Relaxed structures: ZrAgGe

In ZrAgGe, every Ge atom was replaced by Si, Sn or Pb. Each began in the structure of ZrAgGe, and the atoms and the lattice relaxed within its symmetry.

ZrAgSi (I4/mmm), relaxed in PBEsol (VASP):
{"group": "I4/mmm", "cell": {"a": 3.841, "c": 14.062}, "sites": [["Ag", "4c", 0, 0.5, 0], ["Si", "4e", 0, 0, 0.3656], ["Zr", "4e", 0, 0, 0.1745]]}

ZrAgSn (I4/mmm), relaxed in PBEsol (VASP):
{"group": "I4/mmm", "cell": {"a": 4.078, "c": 14.783}, "sites": [["Ag", "4c", 0, 0.5, 0], ["Sn", "4e", 0, 0, 0.3639], ["Zr", "4e", 0, 0, 0.1688]]}

ZrAgPb (I4/mmm), relaxed in PBEsol (VASP):
{"group": "I4/mmm", "cell": {"a": 4.149, "c": 14.967}, "sites": [["Ag", "4c", 0, 0.5, 0], ["Pb", "4e", 0, 0, 0.3595], ["Zr", "4e", 0, 0, 0.1633]]}

ZrAgSn (I4/mmm), held on the lattice of ZrAgGe, relaxed in r2SCAN (VASP):
{"group": "I4/mmm", "cell": {"a": 3.906, "c": 14.527}, "sites": [["Ag", "4c", 0, 0.5, 0], ["Sn", "4e", 0, 0, 0.3644], ["Zr", "4e", 0, 0, 0.1721]]}

ZrAgSn (I4/mmm), held on the lattice of ZrAgGe, relaxed in PBEsol (VASP):
{"group": "I4/mmm", "cell": {"a": 3.877, "c": 14.31}, "sites": [["Ag", "4c", 0, 0.5, 0], ["Sn", "4e", 0, 0, 0.3645], ["Zr", "4e", 0, 0, 0.1716]]}
